Relaxed crystal structures

Fe6GeTe3 (P63/m), relaxed in r2SCAN:
{"group": "P6_3/m", "cell": {"a": 10.437, "c": 3.927}, "sites": [["Ge", "2d", "2/3", "1/3", 0.25], ["Fe", "6h", 0.4892, 0.4223, 0.25], ["Fe", "6h", 0.2995, 0.5054, 0.25], ["Te", "6h", 0.3003, 0.2894, 0.75]]}

Fe6GeSb3 (P63/m), relaxed in r2SCAN:
{"group": "P6_3/m", "cell": {"a": 9.816, "c": 4.106}, "sites": [["Ge", "2d", "2/3", "1/3", 0.25], ["Fe", "6h", 0.4693, 0.4182, 0.25], ["Fe", "6h", 0.2407, 0.4937, 0.25], ["Sb", "6h", 0.2459, 0.3046, 0.75]]}

Fe6SiSb3 (P63/m), relaxed in r2SCAN:
{"group": "P6_3/m", "cell": {"a": 10.1, "c": 3.847}, "sites": [["Si", "2d", "2/3", "1/3", 0.25], ["Fe", "6h", 0.4818, 0.409, 0.25], ["Fe", "6h", 0.2915, 0.5055, 0.25], ["Sb", "6h", 0.2676, 0.2947, 0.75]]}

Fe6AlSb3 (P63/m), relaxed in r2SCAN:
{"group": "P6_3/m", "cell": {"a": 9.66, "c": 4.227}, "sites": [["Al", "2d", "2/3", "1/3", 0.25], ["Fe", "6h", 0.4582, 0.4198, 0.25], ["Fe", "6h", 0.2303, 0.493, 0.25], ["Sb", "6h", 0.2411, 0.3178, 0.75]]}

Fe6Sb3As (P63/m), relaxed in r2SCAN:
{"group": "P6_3/m", "cell": {"a": 10.099, "c": 3.944}, "sites": [["As", "2d", "2/3", "1/3", 0.25], ["Fe", "6h", 0.4785, 0.4142, 0.25], ["Fe", "6h", 0.2847, 0.5005, 0.25], ["Sb", "6h", 0.2675, 0.2915, 0.75]]}

Fe4CoSn4 (I4/m), relaxed in r2SCAN:
{"group": "I4/m", "cell": {"a": 9.569, "c": 3.676}, "sites": [["Co", "2a", 0, 0, 0], ["Fe", "8h", 0.3327, 0.4366, 0], ["Sn", "8h", 0.1056, 0.281, 0]]}

Fe6CoSb4 (P4/mmm), relaxed in r2SCAN:
{"group": "P4/mmm", "cell": {"a": 7.804, "c": 3.26}, "sites": [["Co", "1a", 0, 0, 0], ["Fe", "4m", 0.2436, 0, 0.5], ["Fe", "2f", 0, 0.5, 0], ["Sb", "4j", 0.2729, 0.2729, 0]]}

Fe6GaSb3 (P63/m), relaxed in r2SCAN:
{"group": "P6_3/m", "cell": {"a": 9.732, "c": 4.167}, "sites": [["Ga", "2d", "2/3", "1/3", 0.25], ["Fe", "6h", 0.4634, 0.4192, 0.25], ["Fe", "6h", 0.2326, 0.4924, 0.25], ["Sb", "6h", 0.2426, 0.3117, 0.75]]}

Fe6SnSb3 (P63/m), relaxed in r2SCAN:
{"group": "P6_3/m", "cell": {"a": 9.821, "c": 4.289}, "sites": [["Sn", "2d", "2/3", "1/3", 0.25], ["Fe", "6h", 0.4447, 0.423, 0.25], ["Fe", "6h", 0.2159, 0.4864, 0.25], ["Sb", "6h", 0.2364, 0.3116, 0.75]]}

Fe6GeSb3 (Cmcm), relaxed in r2SCAN:
{"group": "Cmcm", "cell": {"a": 8.342, "b": 14.835, "c": 5.228}, "sites": [["Fe", "4a", 0, 0, 0], ["Fe", "4b", 0, 0.5, 0], ["Fe", "8d", 0.25, 0.25, 0], ["Fe", "8g", 0.2188, 0.4006, 0.25], ["Ge", "4c", 0, 0.2929, 0.25], ["Sb", "4c", 0, 0.8179, 0.25], ["Sb", "8g", 0.2531, 0.086, 0.25]]}

Fe6GeSb3 (R3m), relaxed in r2SCAN:
{"group": "R3m", "cell": {"a": 5.308, "c": 19.919}, "sites": [["Fe", "9b", 0.4945, 0.5055, 0.113], ["Fe", "9b", 0.506, 0.494, 0.8849], ["Ge", "3a", 0, 0, 0.1157], ["Sb", "3a", 0, 0, 0.8924], ["Sb", "3a", 0, 0, 0.3323], ["Sb", "3a", 0, 0, 0.6689]]}

Fe6GaSb3 (R3m), relaxed in r2SCAN:
{"group": "R3m", "cell": {"a": 5.317, "c": 19.711}, "sites": [["Fe", "9b", 0.495, 0.505, 0.113], ["Fe", "9b", 0.5051, 0.4949, 0.8839], ["Ga", "3a", 0, 0, 0.1108], ["Sb", "3a", 0, 0, 0.8937], ["Sb", "3a", 0, 0, 0.3323], ["Sb", "3a", 0, 0, 0.6695]]}

Fe6GaSb3 (P4/mmm), relaxed in r2SCAN:
{"group": "P4/mmm", "cell": {"a": 4.37, "c": 17.487}, "sites": [["Fe", "1a", 0, 0, 0], ["Fe", "1c", 0.5, 0.5, 0], ["Fe", "4i", 0, 0.5, 0.0735], ["Ga", "2g", 0, 0, 0.1483], ["Fe", "2h", 0.5, 0.5, 0.1531], ["Fe", "4i", 0, 0.5, 0.2269], ["Sb", "2g", 0, 0, 0.3235], ["Sb", "2h", 0.5, 0.5, 0.3156], ["Sb", "1b", 0, 0, 0.5], ["Sb", "1d", 0.5, 0.5, 0.5]]}
